Relaxed structures: P-3m1 Ag2F(10-10) on P-3m1 CaMg2As2(10-11)

6 cells of Ag2F(10-10) on 3 of CaMg2As2(10-11), with [2-42-3] along [2-1-1-3]; the film is strained by +2.5% and +0.1% in the plane and −1.3% along its normal. The learned potential PET-MAD placed the film on the substrate, for up to three pairs of terminations. DFT then relaxed up to 6 Å on each side of the interface, with the rest of the substrate held and the rest of the film rigid, and the same atoms of each slab alone.

The interface (60 Ag, 36 As, 18 Ca, 30 F and 36 Mg atoms), relaxed in r2SCAN+rVV10:
180
Lattice="2.1677 8.031 0 -13.0063 0 0 0 0 44.8" pbc="T T F"
Mg -10.84 3.81 6.843
Mg -6.505 3.81 6.843
Mg -2.169 3.81 6.843
As -8.672 5.143 7.276
As -4.336 5.143 7.276
As -0.001 5.143 7.276
Ca -10.839 7.335 7.643
Ca -6.504 7.335 7.643
Ca -2.168 7.335 7.643
As -10.84 1.392 7.822
As -6.505 1.392 7.822
As -2.17 1.392 7.822
Mg -8.672 2.651 8.639
Mg -4.337 2.651 8.639
Mg -0.001 2.651 8.639
Mg -8.672 5.541 9.895
Mg -4.336 5.541 9.895
Mg -0.001 5.541 9.895
As -10.84 6.877 10.62
As -6.505 6.877 10.62
As -2.169 6.877 10.62
Ca -10.839 1.017 10.904
Ca -6.503 1.017 10.904
Ca -2.168 1.017 10.904
As -8.672 3.16 11.218
As -4.336 3.16 11.218
As -0.001 3.16 11.218
Mg -10.839 4.477 11.904
Mg -6.503 4.477 11.904
Mg -2.168 4.477 11.904
Mg -10.839 7.329 13.227
Mg -6.503 7.329 13.227
Mg -2.168 7.329 13.227
As -10.839 0.606 13.951
As -6.503 0.606 13.951
As -2.168 0.606 13.951
Ca -8.671 2.765 14.225
Ca -4.335 2.765 14.225
Ca 0 2.765 14.225
As -10.839 4.924 14.499
As -6.503 4.924 14.499
As -2.168 4.924 14.499
Mg -8.671 6.232 15.223
Mg -4.335 6.232 15.223
Mg 0 6.232 15.223
Mg -10.839 1.053 16.546
Mg -6.503 1.053 16.546
Mg -2.168 1.053 16.546
As -8.671 2.362 17.27
As -4.335 2.362 17.27
As 0 2.362 17.27
Ca -10.839 4.52 17.544
Ca -6.503 4.52 17.544
Ca -2.168 4.52 17.544
As -8.671 6.679 17.818
As -4.335 6.679 17.818
As 0 6.679 17.818
Mg -10.839 7.988 18.542
Mg -6.503 7.988 18.542
Mg -2.168 7.988 18.542
Mg -8.671 2.808 19.865
Mg -4.335 2.808 19.865
Mg 0 2.808 19.865
As -10.839 4.136 20.539
As -6.505 4.093 20.607
As -2.172 4.135 20.643
Ca -8.683 6.268 20.838
Ca -4.348 6.258 20.879
Ca 0.018 6.269 20.879
As -8.706 0.379 21.098
As -4.316 0.383 21.113
As 0.007 0.412 21.147
Mg -6.521 1.618 21.817
Mg -2.161 1.724 21.861
Mg -10.839 1.759 21.859
Mg -6.606 4.413 23.201
Mg -10.79 4.503 23.15
Mg -2.275 4.612 23.287
As -8.703 5.914 23.864
As 0.051 5.854 23.926
As -4.494 5.919 23.978
Ca -8.888 0.045 24.071
Ca -4.251 0.003 24.127
Ca -12.945 0.053 24.175
As -6.544 2.029 24.393
As -2.242 2.251 24.445
As -10.84 2.222 24.473
Mg -0.001 3.435 25.204
Mg -4.653 3.194 25.738
Ag -8.62 2.428 26.038
Ag -9.986 4.822 25.971
Mg -7.21 5.494 26.026
Ag -6.696 0.033 26.118
Ag -3.195 5.484 26.129
F -1.798 7.57 26.232
F -6.897 7.312 26.263
Ag 0.694 6.308 26.417
Ag -2.094 0.962 26.623
F -5.886 4.383 26.763
F 0.152 3.824 27.051
F -4.477 2.113 27.28
F -11.222 1.02 27.411
Ag -9.766 6.991 27.812
Ag -6.774 1.906 28.143
Ag -1.76 4.553 28.207
Ag -0.19 1.781 28.299
Ag -8.442 4.304 28.25
Ag -3.087 7.193 28.288
Ag -9.527 1.874 28.727
Ag -11.062 4.818 28.72
Ag -4.387 4.81 28.82
Ag -5.792 7.513 28.848
Ag 0.679 7.478 28.947
Ag -2.908 2.148 29.044
F -6.64 5.357 29.466
F -11.627 2.742 29.765
F -5.223 2.736 29.849
F -0.148 5.318 29.807
F -8.107 7.863 29.766
F -1.573 8.004 29.834
Ag -7.495 3.149 30.623
Ag -8.94 5.818 30.576
Ag -12.474 0.43 30.658
Ag -6.048 0.51 30.654
Ag -0.941 3.153 30.688
Ag -2.454 5.805 30.687
Ag -8.706 0.787 31.444
Ag -10.105 3.474 31.441
Ag -5.112 6.157 31.441
Ag -2.135 0.772 31.491
Ag -3.637 3.47 31.511
Ag 1.446 6.118 31.473
F -10.943 1.328 32.312
F -4.44 1.328 32.312
F -5.885 4.005 32.312
F 0.618 4.005 32.312
F -7.33 6.682 32.312
F -0.827 6.682 32.312
Ag -6.688 1.812 33.166
Ag -0.184 1.812 33.166
Ag -8.133 4.489 33.166
Ag -1.63 4.489 33.166
Ag -9.578 7.166 33.166
Ag -3.075 7.166 33.166
Ag -9.37 2.126 34.031
Ag -2.867 2.126 34.031
Ag -10.815 4.803 34.031
Ag -4.312 4.803 34.031
Ag -5.757 7.479 34.031
Ag 0.746 7.479 34.031
F -10.005 0.06 35.077
F -3.501 0.06 35.077
F -11.45 2.737 35.077
F -4.947 2.737 35.077
F -6.392 5.414 35.077
F 0.112 5.414 35.077
Ag -12.368 0.525 35.566
Ag -5.865 0.525 35.566
Ag -7.31 3.202 35.566
Ag -0.807 3.202 35.566
Ag -8.755 5.879 35.566
Ag -2.252 5.879 35.566
Ag -8.328 0.939 36.815
Ag -1.825 0.939 36.815
Ag -9.773 3.616 36.815
Ag -3.27 3.616 36.815
Ag -11.218 6.293 36.815
Ag -4.715 6.293 36.815
Ag -6.066 2.136 37.822
Ag 0.437 2.136 37.822
Ag -7.511 4.813 37.822
Ag -1.008 4.813 37.822
Ag -8.957 7.49 37.822
Ag -2.453 7.49 37.822
F -10.294 1.624 37.968
F -3.791 1.624 37.968
F -11.739 4.301 37.968
F -5.236 4.301 37.968
F -6.681 6.978 37.968
F -0.178 6.978 37.968

The strained slab of P-3m1 Ag2F(10-10) alone (60 Ag and 30 F atoms), relaxed in r2SCAN+rVV10:
90
Lattice="2.1677 8.031 0 -13.0063 0 0 0 0 25.6" pbc="T T F"
F -11.657 0.929 7.161
F -5.153 0.929 7.161
F -6.598 3.606 7.161
F -0.095 3.606 7.161
F -8.044 6.283 7.161
F -1.54 6.283 7.161
Ag -9.378 0.42 7.327
Ag -2.875 0.42 7.327
Ag -10.823 3.097 7.327
Ag -4.32 3.097 7.327
Ag -5.765 5.774 7.327
Ag 0.738 5.774 7.327
Ag -7.113 1.615 8.319
Ag -0.61 1.615 8.319
Ag -8.558 4.292 8.319
Ag -2.055 4.292 8.319
Ag -10.003 6.969 8.319
Ag -3.5 6.969 8.319
Ag -9.57 2.035 9.57
Ag -3.067 2.035 9.57
Ag -11.015 4.712 9.57
Ag -4.512 4.712 9.57
Ag -5.957 7.389 9.57
Ag 0.546 7.389 9.57
F -11.931 2.508 10.065
F -5.428 2.508 10.065
F -6.873 5.185 10.065
F -0.37 5.185 10.065
F -8.319 7.862 10.065
F -1.815 7.862 10.065
Ag -12.571 0.437 11.068
Ag -6.068 0.437 11.068
Ag -7.513 3.114 11.068
Ag -1.01 3.114 11.068
Ag -8.959 5.791 11.068
Ag -2.455 5.791 11.068
Ag -8.697 0.77 11.983
Ag -2.194 0.77 11.983
Ag -10.142 3.447 11.983
Ag -3.639 3.447 11.983
Ag -5.084 6.124 11.983
Ag 1.419 6.124 11.983
F -10.95 1.316 12.779
F -4.447 1.316 12.779
F -5.892 3.993 12.779
F 0.611 3.993 12.779
F -7.337 6.67 12.779
F -0.834 6.67 12.779
Ag -6.695 1.8 13.633
Ag -0.192 1.8 13.633
Ag -8.14 4.477 13.633
Ag -1.637 4.477 13.633
Ag -9.585 7.154 13.633
Ag -3.082 7.154 13.633
Ag -9.377 2.113 14.498
Ag -2.874 2.113 14.498
Ag -10.822 4.79 14.498
Ag -4.319 4.79 14.498
Ag -5.764 7.467 14.498
Ag 0.739 7.467 14.498
F -10.012 0.048 15.544
F -3.509 0.048 15.544
F -11.457 2.725 15.544
F -4.954 2.725 15.544
F -6.399 5.402 15.544
F 0.104 5.402 15.544
Ag -12.376 0.513 16.033
Ag -5.872 0.513 16.033
Ag -7.318 3.19 16.033
Ag -0.814 3.19 16.033
Ag -8.763 5.867 16.033
Ag -2.26 5.867 16.033
Ag -8.335 0.927 17.282
Ag -1.832 0.927 17.282
Ag -9.781 3.604 17.282
Ag -3.277 3.604 17.282
Ag -11.226 6.281 17.282
Ag -4.723 6.281 17.282
Ag -6.074 2.124 18.289
Ag 0.43 2.124 18.289
Ag -7.519 4.801 18.289
Ag -1.016 4.801 18.289
Ag -8.964 7.478 18.289
Ag -2.461 7.478 18.289
F -10.301 1.612 18.436
F -3.798 1.612 18.436
F -11.746 4.289 18.436
F -5.243 4.289 18.436
F -6.688 6.966 18.436
F -0.185 6.966 18.436
